Relaxed surfaces of Zr3Be5Cu (P-62m)

Miller indices refer to the conventional cell with roughly a = 6.7 Å, c = 3.2 Å. A slab's termination, or an adsorbate's site, needn't be the most stable one. Unless it was free, the lattice is the bulk crystal's, which may come from another functional.

A (11-21) slab (25 Be, 5 Cu and 15 Zr atoms), relaxed in r2SCAN with the first 14 atoms held:
45
Lattice="7.4391 0 0 -1.6058 7.2637 0 0 0 25.1096" pbc="T T F"
Be 6.538 1.965 10.627
Cu 3.523 4.387 10.627
Be 0.508 6.808 10.627
Be 5.503 0.768 12.155
Be 2.488 3.098 12.224
Be -0.438 5.539 12.155
Zr 0.819 1.02 12.549
Zr 5.244 3.407 12.575
Zr 2.195 5.855 12.575
Be 3.523 1.299 12.954
Be 0.508 3.72 12.954
Cu 4.932 6.141 12.954
Be 2.577 0.03 14.483
Be -0.527 2.523 14.483
Be 4.391 2.297 7.944
Be 1.295 4.783 7.944
Zr 3.982 4.959 7.913
Be 5.703 7.102 7.938
Zr 2.518 0.111 7.963
Zr -0.435 2.483 7.963
Be 5.265 0.376 8.439
Cu 2.271 2.828 8.376
Be -0.769 5.222 8.439
Be 5.529 3.728 9.717
Be 2.446 6.203 9.717
Be 1.049 1.307 9.815
Zr 5.21 6.487 10.336
Zr 3.786 1.592 10.355
Zr 0.738 4.04 10.355
Be 3.989 4.967 14.733
Zr 5.241 0.46 14.787
Zr 2.297 2.86 14.8
Zr -0.683 5.217 14.787
Cu 0.565 0.704 15.382
Be 4.996 3.147 15.419
Be 1.994 5.557 15.419
Be 3.885 1.656 16.729
Be 0.779 4.151 16.729
Be 5.174 6.443 16.67
Zr 6.521 1.964 17.188
Be 6.146 4.578 17.175
Zr 0.51 6.791 17.188
Be 3.144 6.989 17.175
Zr 3.512 4.373 17.259
Cu 1.79 2.229 17.354

A (0001) slab (20 Be, 4 Cu and 12 Zr atoms), relaxed in r2SCAN with the first 18 atoms held:
36
Lattice="6.6976 0 0 -3.3488 5.8003 0 0 0 26.3319" pbc="T T F"
Cu 0 0 10.738
Be 2.299 0 10.738
Be 3.349 1.933 10.738
Be -1.149 1.991 10.738
Be 2.199 3.81 10.738
Be 0 3.867 10.738
Zr 4.44 0 12.357
Zr 1.129 1.955 12.357
Zr -2.22 3.845 12.357
Cu 0 0 13.975
Be 2.299 0 13.975
Be 3.349 1.933 13.975
Be -1.149 1.991 13.975
Be 2.199 3.81 13.975
Be 0 3.867 13.975
Zr 4.44 0 15.594
Zr 1.129 1.955 15.594
Zr -2.22 3.845 15.594
Cu 0 0 7.419
Be 2.273 0 7.639
Be -1.137 1.969 7.639
Be 2.212 3.832 7.639
Be 3.349 1.933 7.651
Be 0 3.867 7.651
Zr 4.433 0 9.122
Zr 1.132 1.961 9.122
Zr -2.217 3.839 9.122
Cu 0 0 17.284
Be 2.295 0 17.268
Be 3.349 1.933 17.259
Be -1.148 1.988 17.268
Be 2.201 3.812 17.268
Be 0 3.867 17.259
Zr 4.445 0 18.724
Zr 1.126 1.951 18.724
Zr -2.222 3.849 18.724

A (30-32) slab (45 Be, 9 Cu and 27 Zr atoms), relaxed in r2SCAN:
81
Lattice="6.6976 0 0 0 15.13 0 0 0 25.0032" pbc="T T F"
Zr 1.104 0.725 7.614
Zr 1.193 5.929 7.62
Zr 1.103 10.856 7.626
Cu 0.054 3.281 7.766
Be 2.179 3.422 7.975
Be 0.08 8.432 8.018
Be 2.142 8.411 8.031
Be 0.086 13.438 8.017
Be 2.142 13.481 7.96
Zr 4.46 4.231 8.748
Zr 4.462 9.308 8.664
Zr 4.482 14.336 8.672
Cu 3.393 11.822 8.839
Be 3.339 1.748 8.942
Be 5.531 1.693 8.952
Be 3.357 6.834 8.997
Be 5.55 6.858 8.952
Be 5.625 11.84 8.976
Be 2.211 0 9.821
Cu 0.015 5.042 9.829
Be 6.691 10.058 9.845
Be 0.013 15.089 9.85
Be 2.285 5.056 9.867
Be 2.2 10.003 9.861
Zr 1.1 2.449 10.166
Zr 1.117 7.528 10.231
Zr 1.139 12.531 10.221
Be 5.515 8.638 11.028
Be 5.537 3.522 11.119
Be 3.347 3.56 11.077
Be 3.358 8.6 11.071
Be 5.629 13.636 11.079
Cu 3.389 13.651 11.095
Zr 4.463 1.042 11.326
Zr 4.434 6.041 11.346
Zr 4.472 11.08 11.366
Be 2.269 2.257 12.443
Be 6.627 2.217 12.482
Zr 1.129 4.709 12.519
Be 2.36 7.275 12.502
Cu 6.611 7.275 12.502
Zr 1.129 9.841 12.485
Be 6.627 12.333 12.521
Zr 1.055 14.84 12.502
Be 2.269 12.293 12.56
Zr 4.472 3.469 13.637
Zr 4.434 8.509 13.657
Zr 4.463 13.508 13.678
Cu 3.389 0.899 13.909
Be 5.629 0.914 13.924
Be 3.358 5.949 13.932
Be 3.347 10.99 13.927
Be 5.537 11.027 13.884
Be 5.515 5.911 13.975
Zr 1.139 2.019 14.782
Zr 1.117 7.022 14.772
Zr 1.1 12.1 14.837
Be 2.2 4.546 15.142
Be 2.285 9.493 15.136
Be 6.691 4.491 15.158
Cu 0.015 9.508 15.174
Be 2.211 14.55 15.182
Be 0.013 14.591 15.154
Be 5.625 2.71 16.027
Be 3.357 7.715 16.006
Be 5.55 7.692 16.051
Be 3.339 12.802 16.061
Be 5.531 12.857 16.051
Cu 3.393 2.728 16.164
Zr 4.482 0.214 16.331
Zr 4.462 5.241 16.339
Zr 4.46 10.319 16.255
Be 0.086 1.111 16.987
Be 2.142 1.069 17.043
Be 0.08 6.117 16.986
Be 2.142 6.139 16.972
Be 2.179 11.127 17.028
Cu 0.054 11.269 17.237
Zr 1.103 3.694 17.378
Zr 1.193 8.621 17.383
Zr 1.104 13.825 17.39

A (10-11) slab (40 Be, 8 Cu and 24 Zr atoms), relaxed in r2SCAN with the first 28 atoms held:
72
Lattice="7.4391 0 0 1.4091 11.9611 0 0 0 26.3362" pbc="T T F"
Cu 3.523 1.776 11.297
Be 1.543 5.704 11.297
Cu 7.947 7.757 11.297
Be 5.967 11.685 11.297
Zr 6.26 1.892 11.758
Zr 3.245 7.872 11.758
Be 0.508 4.006 12.24
Be 4.932 9.987 12.24
Be 1.453 2.02 12.268
Be 5.877 8 12.268
Zr 3.211 4.147 12.711
Zr 7.635 10.127 12.711
Be 0.508 0.256 13.182
Be 5.967 4.295 13.154
Be 4.932 6.237 13.182
Be 2.952 10.276 13.154
Zr 3.211 0.355 13.664
Zr 7.635 6.335 13.664
Be 5.967 0.434 14.124
Cu 4.932 2.486 14.124
Be 2.952 6.414 14.124
Cu 1.917 8.467 14.124
Zr 7.669 2.602 14.585
Zr 4.654 8.583 14.585
Be 2.862 2.73 15.095
Be 1.917 4.717 15.067
Be 7.287 8.711 15.095
Be 6.341 10.697 15.067
Be 7.82 8.966 8.001
Be 6.808 10.898 8.011
Zr 1.916 11.007 8.082
Zr 4.812 4.932 8.249
Cu 6.601 7.079 8.455
Cu 2.159 1.096 8.598
Be 7.521 5.076 8.682
Be 4.69 11.074 8.65
Zr 4.834 1.253 9.013
Zr 1.881 7.058 9.014
Be 3.503 9.258 9.441
Be 7.477 1.335 9.472
Be 6.555 3.318 9.516
Be 4.511 7.26 9.532
Zr 1.81 3.46 9.88
Zr 6.141 9.338 9.961
Be 1.457 9.519 10.169
Be 7.887 11.461 10.229
Be 4.548 3.577 10.376
Be 3.541 5.517 10.396
Zr 3.155 11.565 10.842
Zr 6.212 5.614 10.874
Zr 4.68 4.879 15.503
Zr 1.631 10.843 15.487
Be 1.906 0.948 15.97
Be 4.342 10.98 15.956
Be 7.429 5.019 16.127
Be 6.399 6.953 16.14
Zr 1.702 7.121 16.419
Zr 4.609 1.048 16.494
Be 7.314 1.112 16.834
Be 4.349 7.126 16.897
Cu 6.342 3.132 17.04
Cu 3.306 9.172 16.972
Zr 5.966 9.331 17.35
Zr 1.605 3.186 17.357
Be 4.187 3.421 17.612
Be 3.152 5.309 17.63
Be 7.716 11.308 17.623
Be 1.12 9.365 17.787
Zr 2.987 11.531 18.098
Be 1.044 5.541 18.321
Zr 5.894 5.481 18.274
Be 7.48 7.497 18.338
